Relaxed crystal structures

AgGe2As3 (Cc), relaxed in r2SCAN+rVV10:
{"group": "Cc", "cell": {"a": 6.989, "b": 12.253, "c": 6.945, "beta": 107.91}, "sites": [["Ag", "4a", 0, 0.0817, 0], ["Ge", "4a", 0.0052, 0.2553, 0.503], ["Ge", "4a", 0.4806, 0.0839, 0.4996], ["As", "4a", 0.1183, 0.4221, 0.374], ["As", "4a", 0.1219, 0.0931, 0.3811], ["As", "4a", 0.128, 0.2554, 0.8818]]}

TbZnGe (P63/mmc), relaxed in r2SCAN+rVV10:
{"group": "P6_3/mmc", "cell": {"a": 4.184, "c": 15.729}, "sites": [["Tb", "2a", 0, 0, 0], ["Tb", "2b", 0, 0, 0.25], ["Zn", "4f", "1/3", "2/3", 0.1469], ["Ge", "4f", "1/3", "2/3", 0.6146]]}

ScGeSi (Cmcm), relaxed in r2SCAN+rVV10:
{"group": "Cmcm", "cell": {"a": 3.833, "b": 14.766, "c": 3.713}, "sites": [["Sc", "4c", 0, 0.1006, 0.25], ["Ge", "4c", 0, 0.7484, 0.25], ["Si", "4c", 0, 0.4496, 0.25]]}

Ba3CaGe2 (Ibam), relaxed in r2SCAN+rVV10:
{"group": "Ibam", "cell": {"a": 7.615, "b": 16.054, "c": 7.247}, "sites": [["Ba", "4a", 0, 0, 0.25], ["Ba", "8j", 0.211, 0.3135, 0], ["Ca", "4b", 0.5, 0, 0.25], ["Ge", "8j", 0.2233, 0.614, 0]]}

Ba3CaGe2 (P21/m), relaxed in r2SCAN+rVV10:
{"group": "P2_1/m", "cell": {"a": 8.503, "b": 5.195, "c": 9.6, "beta": 88.17}, "sites": [["Ba", "2e", 0.0123, 0.25, 0.6833], ["Ba", "2e", 0.5347, 0.25, 0.8293], ["Ba", "2e", 0.6554, 0.25, 0.4114], ["Ca", "2e", 0.1371, 0.25, 0.0695], ["Ge", "2e", 0.7785, 0.25, 0.0848], ["Ge", "2e", 0.2572, 0.25, 0.3767]]}

Ca3AgAl3Ge2 (P-62m), relaxed in r2SCAN+rVV10:
{"group": "P-62m", "cell": {"a": 6.977, "c": 4.433}, "sites": [["Ca", "3f", 0.4281, 0, 0], ["Ag", "1a", 0, 0, 0], ["Al", "3g", 0.7616, 0, 0.5], ["Ge", "2d", "1/3", "2/3", 0.5]]}

Ca3AgAl3Ge2 (P-62m), relaxed in r2SCAN+rVV10:
{"group": "P-62m", "cell": {"a": 7.507, "c": 4.255}, "sites": [["Ca", "3f", 0.3365, 0, 0], ["Ag", "1b", 0, 0, 0.5], ["Al", "3g", 0.6647, 0, 0.5], ["Ge", "2d", "1/3", "2/3", 0.5]]}
